Relaxed point defects in NOFSr3 (Imm2)

Each is one defect in a periodic cell, named by the atoms that it adds and removes. Nearby atoms may have rearranged, and its site needn't be the most stable one. Unless it was free, the lattice is the bulk crystal's, which may come from another functional.

N in place of one Sr atom (F9N10O9Sr26, charge -1, atomic moments summing to 1.2 μB), loosely relaxed in r2SCAN:
54
Lattice="5.5826 7.8574 5.6036 -5.5826 7.8574 5.6036 5.5826 -7.8574 5.6036" pbc="T T T"
O 3.763 -5.246 3.797
Sr 3.736 -2.635 3.897
Sr 3.583 2.61 3.924
Sr -1.783 5.209 5.32
Sr 1.783 0.077 5.374
Sr 1.789 5.132 5.372
N 1.888 -2.623 5.638
N -1.832 7.78 5.617
N 1.884 7.831 5.638
N 2.058 2.605 5.861
N -1.471 2.608 6.14
Sr 3.769 -2.667 7.432
F -3.667 5.168 7.407
Sr 0.005 7.778 7.398
Sr -3.731 7.868 7.426
Sr 3.769 7.885 7.428
F 0.066 0.002 7.456
F 3.817 -0.017 7.482
Sr 3.855 2.61 7.459
F 0.065 5.211 7.454
F 3.815 5.234 7.485
Sr 0.332 2.608 7.643
Sr 1.612 10.467 9.207
O 5.596 -2.4 9.258
O 5.689 2.605 9.296
O 5.594 7.615 9.257
O 1.853 7.847 9.294
O -1.87 7.869 9.312
Sr 1.917 -0.032 9.506
Sr 5.623 0.02 9.483
Sr 9.317 -0.002 9.503
O 1.971 2.611 9.46
Sr 1.911 5.25 9.505
Sr 5.621 5.199 9.487
N 3.324 10.466 10.776
Sr 3.802 7.863 10.926
Sr 7.492 2.604 11.035
Sr -0.012 7.849 11.028
Sr -0.012 13.079 11.032
Sr 3.78 2.606 11.082
N 0.034 -0.015 11.192
Sr 0.021 2.607 11.161
N 0.031 5.228 11.194
N 3.744 5.296 11.22
N 0.04 10.464 11.177
F 2.046 2.611 12.945
F 9.174 2.611 12.91
F 5.498 2.607 12.988
Sr 1.853 5.209 13.031
Sr 5.587 5.295 12.996
F 1.921 7.905 13.009
Sr 1.833 10.464 13.016
O 3.717 5.207 14.914
O 7.434 5.23 14.898

N in place of one Sr atom (F9N10O9Sr26, charge -3), loosely relaxed in r2SCAN:
54
Lattice="5.5826 7.8574 5.6036 -5.5826 7.8574 5.6036 5.5826 -7.8574 5.6036" pbc="T T T"
O -0.009 0.021 3.755
Sr -0.006 2.65 3.838
Sr 3.778 -2.677 3.933
Sr 3.715 2.618 3.875
Sr 1.873 0.007 5.422
Sr -1.921 5.286 5.414
Sr 1.905 5.286 5.416
N 1.845 -2.591 5.614
N -1.856 2.634 5.575
N 1.839 2.636 5.578
N 5.577 2.563 5.601
N 5.576 -2.373 5.665
N 5.573 7.375 5.688
N 5.572 -6.935 5.751
Sr 3.738 -2.63 7.402
Sr 3.717 2.624 7.387
Sr -0.007 7.894 7.396
Sr -3.81 7.954 7.38
Sr 3.793 7.956 7.38
F -0.005 0.045 7.509
F 3.657 0.025 7.465
Sr -0.014 2.662 7.488
F -3.662 5.201 7.467
F 3.64 5.206 7.473
F -0.008 5.278 7.491
F -3.474 10.567 7.602
F 3.451 10.571 7.606
O 2.038 2.71 9.095
O 5.576 -2.579 9.333
O 5.578 2.645 9.334
O -1.883 7.877 9.29
O 1.871 7.876 9.293
Sr 5.575 0.061 9.484
Sr 1.793 5.176 9.539
Sr 5.578 5.235 9.476
Sr 1.851 10.478 9.479
Sr 1.716 0.184 9.619
Sr 9.433 0.175 9.612
Sr 3.577 2.643 11.023
Sr 7.581 2.642 11.025
Sr -0.009 7.888 11.007
Sr 3.697 7.864 11.027
Sr -0.006 12.977 11.02
N 3.727 0.033 11.206
N 7.424 0.034 11.205
N 3.729 5.269 11.222
Sr 1.829 5.226 13.003
Sr 5.581 5.256 13.033
Sr 1.854 10.48 12.991
F 5.57 2.638 13.072
F 1.912 7.883 13.071
O 3.529 10.569 14.699
O 3.71 5.204 14.892
O 7.444 5.202 14.895

N in place of one Sr atom (F9N10O9Sr26, charge +2, atomic moments summing to 0.6 μB), relaxed in r2SCAN:
54
Lattice="5.5826 7.8574 5.6036 -5.5826 7.8574 5.6036 5.5826 -7.8574 5.6036" pbc="T T T"
Sr 1.807 0.016 1.862
O 3.67 0.066 3.779
Sr 3.692 2.612 3.797
O 3.673 5.158 3.776
Sr 3.7 -2.604 3.929
N -0.016 2.61 5.005
Sr 1.775 -0.119 5.401
N -1.214 2.607 5.438
N 1.186 2.606 5.423
Sr -1.791 5.332 5.399
Sr 1.775 5.332 5.398
N 5.574 -7.847 5.597
Sr 5.575 -5.252 5.646
N 5.577 2.607 5.629
N -1.85 7.841 5.651
N 1.842 7.84 5.651
F -0.003 0.072 7.435
F 3.615 0.086 7.402
F -3.631 5.127 7.397
F -0.002 5.14 7.431
F 3.623 5.126 7.39
Sr -0.004 7.834 7.449
Sr 3.761 -2.656 7.465
Sr 7.392 -2.657 7.468
Sr 3.804 2.606 7.506
Sr 7.355 2.605 7.501
Sr 3.762 7.875 7.471
F -0.004 10.47 7.579
Sr -0.004 2.605 7.788
O 5.579 2.605 9.201
O 5.576 -2.341 9.291
O 1.903 2.608 9.277
O 5.578 7.547 9.292
O 1.892 7.923 9.385
Sr 1.88 10.471 9.399
O 1.896 13.018 9.377
Sr 1.87 -0.032 9.534
Sr 9.282 -0.032 9.53
Sr 5.581 0.053 9.5
Sr 5.577 5.16 9.498
Sr 1.873 5.252 9.528
Sr 3.794 7.739 11.002
Sr 3.698 2.606 11.078
Sr 7.453 2.606 11.076
Sr -0.011 7.841 11.065
Sr -0.006 13.086 11.064
N -0.002 5.2 11.196
N 3.73 5.232 11.254
N 7.421 5.231 11.252
F 2.025 2.611 12.965
F 9.122 2.612 12.957
F 1.954 7.943 13
Sr 5.576 5.244 13.053
O 3.666 10.466 14.878

N in place of one Sr atom (F9N10O9Sr26, charge -2, atomic moments summing to 0.6 μB), loosely relaxed in r2SCAN:
54
Lattice="5.5826 7.8574 5.6036 -5.5826 7.8574 5.6036 5.5826 -7.8574 5.6036" pbc="T T T"
O 3.768 -5.242 3.833
Sr 3.742 -2.644 3.896
Sr 3.596 2.611 3.921
Sr -1.766 5.072 5.338
Sr 1.783 0.08 5.379
Sr 1.785 5.129 5.377
N 1.89 -2.624 5.62
N -5.558 7.841 5.595
N -1.833 7.8 5.624
N 1.891 7.832 5.62
N 2.067 2.605 5.844
N -1.475 2.605 6.154
Sr 3.765 -2.667 7.433
Sr 0.013 7.779 7.393
Sr -3.723 7.858 7.421
Sr 3.765 7.885 7.433
F 0.133 -0.035 7.487
F 3.813 -0.019 7.488
Sr 3.844 2.609 7.456
F 0.13 5.242 7.487
F 3.809 5.235 7.49
Sr 0.291 2.606 7.611
Sr 1.63 10.469 9.23
O 5.603 -2.416 9.253
O 5.68 2.606 9.291
O 5.604 7.632 9.252
O 1.823 7.812 9.258
O -1.872 7.859 9.316
Sr 1.927 -0.042 9.516
Sr 5.609 0.004 9.49
Sr 9.324 0.011 9.499
O 1.962 2.615 9.458
Sr 5.606 5.215 9.492
Sr 1.926 5.266 9.513
N 3.256 10.464 10.78
Sr 3.817 7.995 10.94
Sr 7.48 2.604 11.029
Sr 0.007 7.85 11.026
Sr 0.009 13.076 11.027
Sr 0.036 2.603 11.149
Sr 3.777 2.606 11.082
N 0.025 5.226 11.2
N 3.745 5.274 11.228
N -0.007 10.465 11.182
F 2.039 2.612 12.943
F 9.176 2.609 12.894
F 5.512 2.605 12.966
Sr 1.859 5.221 13.027
Sr 5.593 5.29 12.994
F 1.887 7.895 13.021
Sr 1.865 10.465 12.984
F 1.886 13.038 13.025
O 3.714 5.221 14.92
O 7.406 5.268 14.863

Sr in place of one F atom (F8N9O9Sr28, charge +1), relaxed in r2SCAN:
54
Lattice="5.5826 7.8574 5.6036 -5.5826 7.8574 5.6036 5.5826 -7.8574 5.6036" pbc="T T T"
Sr 1.829 0.027 1.841
F 1.835 -2.578 1.889
O 3.64 5.213 3.726
Sr 3.695 -2.588 3.895
Sr -0.052 2.672 3.906
Sr 3.713 2.655 3.897
Sr 1.735 0.204 5.066
Sr -1.901 5.281 5.472
Sr 1.825 5.259 5.459
N 1.835 -2.575 5.648
N 5.584 -2.636 5.621
N 1.833 2.631 5.592
N -1.896 2.674 5.593
N 5.553 2.675 5.619
N 1.809 7.874 5.623
N -1.901 7.885 5.675
N 5.518 7.896 5.733
Sr 4.125 -2.965 7.445
Sr -0.03 2.626 7.412
Sr 3.698 2.63 7.412
Sr -0.023 7.872 7.44
Sr 3.658 7.851 7.441
F 3.712 10.388 7.429
F 7.409 -5.196 7.475
Sr 1.969 -1.213 7.49
F 3.977 0.046 7.469
F 7.371 0.029 7.457
F 3.704 5.232 7.469
F -0.052 5.273 7.473
O 5.473 7.898 9.24
O 5.587 -2.608 9.326
O 5.549 2.668 9.339
O -1.867 7.878 9.294
O 1.795 7.888 9.342
O 1.834 -2.579 9.353
O 1.825 2.696 9.37
O 9.252 2.678 9.36
Sr 5.551 0.034 9.515
Sr 9.262 0.037 9.512
Sr 1.816 5.262 9.457
Sr 5.532 5.251 9.488
Sr 1.816 10.497 9.497
Sr 1.745 0.259 9.827
Sr -0.056 2.644 11.014
Sr 3.697 2.642 11.033
Sr -0.032 7.889 11.045
Sr 3.677 7.893 11.04
Sr 7.395 2.621 11.053
Sr -0.046 13.133 11.055
N 3.648 5.204 11.189
F 5.525 2.582 13.045
Sr 5.189 5.054 13.021
Sr 1.858 5.307 13.014
Sr 1.835 10.499 13.028

Sr in place of one F atom (F8N9O9Sr28, charge +3), loosely relaxed in r2SCAN:
54
Lattice="5.5826 7.8574 5.6036 -5.5826 7.8574 5.6036 5.5826 -7.8574 5.6036" pbc="T T T"
N 0.002 0.01 0.015
O 3.703 -5.176 3.772
O 0.003 5.232 3.773
O 3.736 5.212 3.772
Sr 3.721 -2.637 3.911
Sr 3.715 2.689 3.908
Sr 0.002 2.531 3.986
Sr 2.496 0.155 5.356
Sr -1.854 5.232 5.471
Sr 1.86 5.236 5.472
N 5.584 -2.574 5.616
N 1.859 2.536 5.708
N 1.744 -2.332 5.791
Sr 0.003 7.814 7.352
Sr -3.712 7.87 7.427
Sr 3.714 7.868 7.425
F 0.004 10.321 7.406
Sr 3.75 -2.603 7.485
Sr 7.42 -2.6 7.482
F 3.844 0.027 7.486
F 7.327 0.031 7.482
Sr 3.749 2.644 7.489
Sr 7.424 2.644 7.49
Sr 0 2.76 7.495
F 0.007 5.243 7.482
F 3.744 5.246 7.533
F 7.426 5.248 7.53
O -1.73 7.861 9.143
O 1.732 7.861 9.143
O 1.884 2.685 9.376
O 5.584 2.678 9.398
O 1.848 13.067 9.375
Sr 1.923 0.005 9.542
Sr 5.586 -0.002 9.469
Sr 9.248 0.002 9.54
Sr 1.865 5.222 9.518
Sr 5.588 5.209 9.46
O 5.576 7.839 9.476
Sr 1.874 10.545 9.51
Sr 0.006 7.855 10.995
Sr 3.105 8.01 10.95
Sr 0.002 2.612 11.091
Sr 3.702 2.582 11.082
Sr 7.464 2.585 11.08
Sr -0.001 13.139 11.14
N 3.678 0.012 11.18
N 7.492 0.014 11.176
N 0.003 10.44 11.202
N 3.725 10.396 11.31
N 3.849 5.524 11.398
Sr 5.591 7.186 11.776
F 1.912 2.645 13.09
F 9.255 2.647 13.084
Sr 5.582 4.794 13.314

Sr in place of one F atom (F8N9O9Sr28, charge -1, atomic moments summing to 0.8 μB), loosely relaxed in r2SCAN:
54
Lattice="5.5826 7.8574 5.6036 -5.5826 7.8574 5.6036 5.5826 -7.8574 5.6036" pbc="T T T"
N 0.003 0.001 0.148
O 0.005 -0.002 3.665
O 3.632 -5.101 3.782
O 3.628 5.102 3.779
O 0.003 5.233 3.776
Sr 3.721 -2.622 3.917
Sr 0.001 2.612 3.903
Sr 3.722 2.622 3.917
Sr 2.037 -0.004 5.2
Sr -1.869 5.239 5.456
Sr 1.872 5.239 5.458
N 5.582 -2.641 5.612
N 5.584 2.636 5.612
N 1.865 7.855 5.649
N -1.817 2.561 5.656
N 1.818 2.555 5.662
N -1.857 7.854 5.65
Sr 0.015 -0.001 7.112
Sr -3.727 7.856 7.408
Sr 0.003 7.856 7.434
Sr 3.731 7.856 7.407
Sr 3.706 -2.555 7.452
F 4.042 -0.003 7.476
F 7.132 -0.002 7.476
Sr 3.706 2.55 7.45
Sr -0.004 2.915 7.465
F -3.672 5.227 7.463
F 3.672 5.231 7.462
F 0.002 5.345 7.502
F 0.005 10.366 7.499
O -1.759 7.856 9.258
O 1.77 7.857 9.259
O 5.585 2.622 9.377
O 1.956 2.754 9.39
O 1.956 12.956 9.387
Sr 5.586 -0.001 9.519
Sr 1.867 5.235 9.52
Sr 5.587 5.242 9.505
Sr 1.868 10.479 9.519
Sr 1.89 0.001 9.565
Sr 9.281 0.001 9.563
Sr 3.557 7.854 10.811
Sr 0.004 2.592 11.004
Sr 0.002 13.118 11.001
Sr 3.714 2.612 11.061
Sr 7.454 2.614 11.059
Sr 0.005 7.854 11.056
N 3.766 5.286 11.256
N 7.402 5.293 11.264
Sr 1.877 5.303 13.049
F 1.914 2.624 13.068
F 9.255 2.623 13.064
Sr 5.579 4.939 13.068
Sr 1.878 10.407 13.053

Sr in place of one F atom (F8N9O9Sr28, charge -3), relaxed in r2SCAN:
54
Lattice="5.5826 7.8574 5.6036 -5.5826 7.8574 5.6036 5.5826 -7.8574 5.6036" pbc="T T T"
O 3.661 -5.14 3.799
O 3.658 5.135 3.799
Sr 3.699 -2.625 3.896
Sr -0.014 2.602 3.915
Sr 3.699 2.624 3.897
Sr 1.887 -0.006 5.414
Sr -1.871 5.225 5.457
Sr 1.846 5.225 5.454
N 5.57 -2.618 5.624
N 5.568 2.607 5.626
N -1.9 2.679 5.571
N 1.871 2.684 5.568
N -1.867 7.854 5.653
N 1.837 7.854 5.652
N 5.569 7.854 5.671
Sr 3.671 -2.574 7.427
Sr 3.67 2.57 7.428
Sr -0.014 2.736 7.445
Sr -3.737 7.855 7.441
Sr -0.013 7.854 7.436
Sr 3.711 7.856 7.437
F 3.985 -0.002 7.458
F 7.155 -0.002 7.458
F -3.722 5.237 7.454
F 3.692 5.24 7.452
F -0.02 5.296 7.462
F -0.015 10.413 7.458
O 5.567 -2.601 9.339
O 5.568 2.599 9.339
O -1.854 7.854 9.295
O 1.826 7.855 9.295
O 5.568 7.853 9.266
O 1.895 2.713 9.401
O 1.898 12.995 9.399
Sr 5.57 -0.003 9.511
Sr 9.257 0.001 9.547
Sr 1.852 5.232 9.496
Sr 5.569 5.25 9.518
Sr 1.852 10.479 9.497
Sr 1.888 0 9.554
Sr -0.013 2.615 11.015
Sr 3.661 7.853 11.008
Sr -0.013 13.089 11.011
Sr 3.713 2.626 11.06
Sr 7.429 2.625 11.058
Sr -0.015 7.851 11.05
N 3.682 5.172 11.174
N 7.454 5.166 11.173
Sr 5.569 5.115 13.046
Sr 1.884 5.283 13.028
Sr 1.886 10.426 13.03
F 1.863 2.615 13.057
F 9.275 2.615 13.057
Sr 5.566 7.856 13.066

Sr in place of one F atom (F8N9O9Sr28, charge +2, atomic moments summing to 0.3 μB), relaxed in r2SCAN:
54
Lattice="5.5826 7.8574 5.6036 -5.5826 7.8574 5.6036 5.5826 -7.8574 5.6036" pbc="T T T"
N 0.002 0.007 0.067
O -0.006 0.017 3.674
O 3.702 -5.171 3.778
O 0.001 5.226 3.753
O 3.733 5.199 3.788
Sr 3.728 -2.627 3.913
Sr 3.729 2.691 3.902
Sr 0.005 2.553 3.963
Sr 2.516 0.193 5.475
Sr -1.845 5.25 5.479
Sr 1.848 5.249 5.478
N 5.586 -2.569 5.647
N 5.584 2.581 5.643
N -1.875 7.877 5.617
N 1.795 -2.428 5.686
N 1.88 2.57 5.668
Sr 0.002 7.838 7.392
Sr 3.752 -2.603 7.483
Sr 7.418 -2.602 7.483
F 3.878 0.026 7.524
F 7.299 0.029 7.516
Sr 3.733 2.642 7.5
Sr 7.44 2.641 7.497
Sr 0.003 2.66 7.469
F 0.005 5.233 7.495
F 3.737 5.226 7.511
F 7.434 5.227 7.512
Sr -3.717 7.881 7.455
Sr 3.719 7.882 7.451
F 0.005 10.401 7.466
O -1.737 7.882 9.217
O 1.739 7.885 9.213
Sr 5.584 5.091 9.344
O 1.884 2.689 9.386
O 5.584 2.654 9.373
O 1.851 13.056 9.391
Sr 5.585 0.004 9.514
Sr 1.86 5.23 9.516
Sr 1.858 10.549 9.506
Sr 1.872 0.01 9.558
Sr 9.3 0.01 9.556
Sr 0.006 7.854 11.008
Sr 0 2.623 11.092
Sr 3.703 2.593 11.097
Sr 7.466 2.593 11.095
Sr 3.083 8.05 11.065
N 7.461 0.018 11.217
Sr 0.002 13.139 11.152
N 3.795 5.429 11.295
N 3.709 10.43 11.271
Sr 5.59 7.032 11.454
F 1.913 2.664 13.091
F 9.254 2.665 13.089
Sr 5.582 4.935 13.338

Sr in place of one F atom (F8N9O9Sr28, charge -2, atomic moments summing to 1.3 μB), relaxed in r2SCAN:
54
Lattice="5.5826 7.8574 5.6036 -5.5826 7.8574 5.6036 5.5826 -7.8574 5.6036" pbc="T T T"
O -0.015 5.245 3.748
O 3.622 5.097 3.792
Sr 3.699 -2.627 3.908
Sr -0.015 2.607 3.891
Sr 3.699 2.619 3.91
Sr 1.972 -0.005 5.292
Sr -1.88 5.235 5.454
Sr 1.854 5.235 5.455
N 5.568 -2.637 5.621
N -1.849 2.627 5.608
N 1.819 2.624 5.606
N 5.57 2.631 5.62
N -1.873 7.854 5.656
N 1.842 7.855 5.656
N 5.569 7.858 5.772
Sr 3.678 -2.564 7.439
Sr 3.681 2.559 7.437
Sr -0.014 2.877 7.447
Sr -3.741 7.854 7.431
Sr -0.014 7.855 7.439
Sr 3.714 7.854 7.43
F 4.011 -0.002 7.471
F 7.131 -0.001 7.472
F -3.695 5.225 7.455
F 3.663 5.228 7.456
F -0.016 5.334 7.496
F -0.012 10.378 7.493
O 5.566 2.607 9.35
O -1.809 7.852 9.297
O 1.783 7.853 9.294
O 5.569 7.853 9.288
O 1.93 2.742 9.392
O 9.208 2.75 9.395
O 1.93 12.96 9.394
Sr 5.569 -0.004 9.522
Sr 1.855 5.231 9.512
Sr 5.57 5.244 9.492
Sr 1.858 10.477 9.511
Sr 1.883 -0.001 9.568
Sr 9.258 0 9.565
Sr 3.581 7.853 10.895
Sr -0.014 2.589 10.998
Sr -0.017 13.122 10.995
Sr 3.704 2.618 11.06
Sr 7.434 2.618 11.058
Sr -0.012 7.854 11.063
N 3.732 5.22 11.204
N 7.405 5.224 11.205
Sr 5.575 7.867 12.885
Sr 5.569 4.985 13.047
Sr 1.876 5.292 13.038
Sr 1.874 10.417 13.042
F 1.89 2.622 13.061
F 9.247 2.623 13.058

Sr in place of one F atom (F8N9O9Sr28, charge -4, atomic moments summing to 0.4 μB), relaxed in r2SCAN:
54
Lattice="5.5826 7.8574 5.6036 -5.5826 7.8574 5.6036 5.5826 -7.8574 5.6036" pbc="T T T"
O 3.617 5.104 3.804
Sr 3.704 -2.628 3.899
Sr -0.013 2.605 3.897
Sr 3.703 2.623 3.901
Sr 1.918 -0.004 5.357
Sr -1.867 5.228 5.458
Sr 1.841 5.226 5.462
N 5.569 -2.632 5.627
N 5.573 2.622 5.627
N -1.889 2.681 5.553
N 1.861 2.682 5.554
N -1.864 7.855 5.677
N 1.828 7.855 5.679
N 5.568 7.855 5.81
Sr 3.663 -2.572 7.428
Sr 3.663 2.567 7.426
Sr -0.013 2.785 7.431
F -3.694 5.228 7.449
Sr -3.735 7.855 7.449
Sr -0.016 7.855 7.447
Sr 3.706 7.855 7.447
F 4.019 -0.002 7.468
F 7.119 -0.001 7.471
F 3.662 5.23 7.452
F -0.021 5.318 7.481
F -0.015 10.392 7.478
O 5.569 -2.592 9.337
O 5.568 2.592 9.335
O -1.815 7.852 9.321
O 1.79 7.854 9.32
O 5.569 7.855 9.306
O 1.933 2.733 9.398
O 9.203 2.744 9.408
O 1.933 12.971 9.399
Sr 5.568 -0.002 9.534
Sr 1.845 5.227 9.498
Sr 5.571 5.249 9.5
Sr 1.848 10.483 9.497
Sr 1.886 0.001 9.551
Sr 9.254 0.002 9.555
Sr -0.012 2.574 10.978
Sr 3.637 7.853 10.954
Sr -0.015 13.133 10.975
Sr 3.717 2.622 11.062
Sr 7.422 2.625 11.065
Sr -0.013 7.852 11.06
N 3.693 5.168 11.153
N 7.444 5.169 11.16
Sr 5.57 5.069 13.031
Sr 1.897 5.286 13.026
Sr 5.579 7.858 12.956
Sr 1.897 10.424 13.03
F 1.892 2.62 13.054
F 9.245 2.622 13.054

Sr in place of one O atom (F9N9O8Sr28, charge +2), loosely relaxed in r2SCAN:
54
Lattice="5.5826 7.8574 5.6036 -5.5826 7.8574 5.6036 5.5826 -7.8574 5.6036" pbc="T T T"
N 0 0.008 0.013
O 3.692 -5.175 3.711
Sr 3.722 -2.623 3.829
Sr 3.727 2.693 3.83
Sr 0 2.668 3.902
Sr 2.524 0.205 5.427
Sr -1.858 5.26 5.418
Sr 1.856 5.26 5.417
N 1.79 -2.431 5.596
N 1.874 2.587 5.597
Sr 0.001 7.848 7.333
Sr -3.662 7.886 7.334
Sr 3.656 7.886 7.333
Sr 3.743 -2.606 7.402
Sr -0.001 2.635 7.399
Sr 3.722 2.634 7.423
F 0.001 5.233 7.425
F 3.71 5.185 7.405
F 3.829 0.01 7.51
F 7.341 0.012 7.51
F 0.003 0.14 7.78
O -1.724 7.897 9.164
O 1.72 7.902 9.161
O 5.581 -2.628 9.287
O 5.582 2.589 9.3
O 1.891 2.681 9.313
Sr 5.583 4.976 9.267
Sr 5.583 -0.008 9.444
Sr 1.858 5.237 9.434
Sr 1.856 10.552 9.432
Sr 1.861 0.006 9.477
Sr 9.303 0.006 9.474
Sr -0.003 7.856 10.932
Sr -0.001 2.626 11.014
Sr 3.699 2.583 11.03
Sr 7.463 2.583 11.031
Sr 3.052 8.064 11.025
Sr -0.002 13.15 11.101
N 3.716 0.018 11.162
N 7.45 0.018 11.16
N -0.001 5.294 11.19
N 3.788 5.423 11.202
N 0.001 10.431 11.193
N 3.71 10.443 11.2
Sr 5.578 6.987 11.263
F 5.583 2.581 13.003
F 1.938 2.685 12.999
F 9.23 2.682 12.999
Sr 1.837 5.252 13.005
Sr 1.862 10.492 13.028
F 1.878 13.042 13.01
Sr 5.584 4.984 13.268
O 3.741 5.214 14.92
O 7.424 5.217 14.919

Sr in place of one O atom (F9N9O8Sr28, charge +4), relaxed in r2SCAN:
54
Lattice="5.5826 7.8574 5.6036 -5.5826 7.8574 5.6036 5.5826 -7.8574 5.6036" pbc="T T T"
N 0.005 -0.007 0.18
Sr 3.716 -2.636 3.823
Sr 3.743 2.678 3.795
Sr 0.003 2.769 3.799
Sr -1.877 5.229 5.423
Sr 1.876 5.23 5.424
N 1.713 -2.17 5.453
N 1.803 2.414 5.505
N 5.583 -2.552 5.617
Sr 2.726 0.153 5.617
N 5.583 2.496 5.634
N -1.9 7.852 5.604
N 1.89 7.852 5.601
Sr -0.003 7.829 7.344
Sr 3.559 7.855 7.349
Sr 3.743 -2.604 7.421
Sr 0.003 2.592 7.38
Sr 3.731 2.63 7.443
F -0.002 5.196 7.394
F 3.689 5.184 7.416
Sr -3.56 7.856 7.36
F 3.794 0.001 7.727
F 7.378 -0.001 7.735
O 1.743 7.884 9.148
O -1.747 7.885 9.153
O 5.581 -2.645 9.302
O 1.898 2.654 9.321
O 9.269 2.655 9.315
Sr 5.582 4.937 9.294
O 5.584 2.591 9.355
Sr 1.865 5.221 9.427
Sr 1.84 10.535 9.402
Sr 1.842 -0.005 9.49
Sr 5.581 -0.025 9.488
Sr 9.326 -0.006 9.497
Sr -0.003 7.831 10.82
Sr 5.578 7.436 10.944
Sr 3.695 2.538 11.047
Sr 7.472 2.539 11.048
Sr -0.003 2.615 11.031
N 3.866 5.689 11.06
N 3.786 10.263 11.108
Sr -0.002 13.116 11.064
Sr 2.844 8.012 11.219
F 1.953 2.687 12.998
F 5.584 2.68 12.967
F 9.214 2.684 12.998
Sr 1.841 5.254 13.024
Sr 1.849 10.487 13.044
F 1.89 13.043 13.023
Sr 5.583 5.188 13.087
F 5.583 7.846 13.297
O 3.74 5.212 14.89
O 7.425 5.212 14.891

Sr in place of one O atom (F9N9O8Sr28, charge -2, atomic moments summing to 0.8 μB), relaxed in r2SCAN:
54
Lattice="5.5826 7.8574 5.6036 -5.5826 7.8574 5.6036 5.5826 -7.8574 5.6036" pbc="T T T"
O -3.708 5.242 3.757
O 3.712 5.243 3.755
Sr 3.69 -2.59 3.884
Sr 3.683 2.6 3.886
Sr -0.008 2.859 3.964
Sr -1.872 5.245 5.452
Sr 1.88 5.241 5.458
Sr 2.056 -0.004 5.594
N 5.587 -2.619 5.658
N -1.86 2.636 5.682
N 5.584 2.608 5.655
N 1.868 2.659 5.695
F -3.513 5.113 7.339
Sr -3.56 7.856 7.298
Sr 3.571 7.859 7.309
Sr 3.711 -2.628 7.427
Sr 0.001 2.577 7.442
Sr 3.71 2.632 7.426
F 3.533 5.125 7.356
Sr -0.002 7.859 7.442
F 3.794 0 7.484
F 7.355 0.001 7.482
F -0.002 5.251 7.459
F 0.001 0.004 7.683
O 5.585 -2.553 9.337
O 5.591 2.557 9.327
O -1.734 7.86 9.294
O 1.699 7.859 9.296
Sr 5.576 7.857 9.321
O 1.876 2.618 9.363
O 9.292 2.624 9.359
Sr 1.856 0.001 9.473
Sr 5.586 0.001 9.475
Sr 9.314 0.005 9.487
Sr 1.89 5.271 9.483
Sr 1.89 10.446 9.485
Sr 5.57 5.002 9.567
N 0.008 -0.009 11.134
Sr -0.001 2.606 11.102
Sr 3.718 2.611 11.052
Sr 7.459 2.605 11.064
Sr -0.016 7.853 11.055
Sr 0 13.096 11.102
N 3.755 0 11.184
N 7.407 -0.005 11.192
Sr 3.498 7.858 11.209
N 3.717 5.222 11.288
N 7.455 5.191 11.292
F 2.078 2.743 12.935
F 9.107 2.737 12.962
Sr 1.866 5.224 13.033
Sr 5.586 5.283 13.039
Sr 1.867 10.489 13.026
F 5.581 2.607 13.064

Sr in place of one O atom (F9N9O8Sr28, charge -4), loosely relaxed in r2SCAN:
54
Lattice="5.5826 7.8574 5.6036 -5.5826 7.8574 5.6036 5.5826 -7.8574 5.6036" pbc="T T T"
Sr -0.001 0.001 3.737
O -3.698 5.232 3.762
O 3.694 5.231 3.759
Sr 3.679 -2.596 3.896
Sr 3.678 2.588 3.896
Sr -0.006 2.821 3.983
Sr -1.857 5.253 5.453
Sr 1.86 5.252 5.454
Sr 2.019 0.002 5.615
N 5.579 -2.605 5.651
N 5.58 2.615 5.652
N -1.898 2.679 5.706
N 1.889 2.678 5.71
Sr -3.592 7.853 7.333
Sr 3.589 7.853 7.327
Sr 3.715 -2.632 7.426
Sr -0.003 2.563 7.436
Sr 3.716 2.628 7.428
F -3.443 5.092 7.351
F 3.45 5.097 7.365
Sr -0.001 7.857 7.428
F 3.833 -0.004 7.482
F 7.335 -0.003 7.482
F -0.001 5.258 7.454
F 0.001 0.004 7.655
O 5.582 -2.552 9.328
O 5.585 2.549 9.324
O -1.713 7.851 9.289
O 1.717 7.851 9.283
O 1.883 2.617 9.365
O 9.28 2.622 9.366
Sr 1.861 -0.004 9.456
Sr 5.582 -0.002 9.474
Sr 9.305 -0.001 9.458
Sr 1.9 5.258 9.503
Sr 1.898 10.446 9.501
Sr 5.577 5.036 9.58
N 0.001 0.003 11.004
Sr 0.002 2.583 11.125
Sr 3.727 2.616 11.051
Sr 7.442 2.612 11.055
Sr 0.003 7.862 11.054
Sr -0.003 13.141 11.12
N 3.751 0.007 11.159
N 7.412 0.004 11.159
Sr 3.569 7.864 11.214
N 3.687 5.192 11.309
N 7.473 5.186 11.306
F 2.151 2.757 12.95
F 9.025 2.755 12.967
Sr 1.865 5.221 13.026
Sr 5.585 5.297 13.038
Sr 1.866 10.485 13.03
F 5.582 2.598 13.051
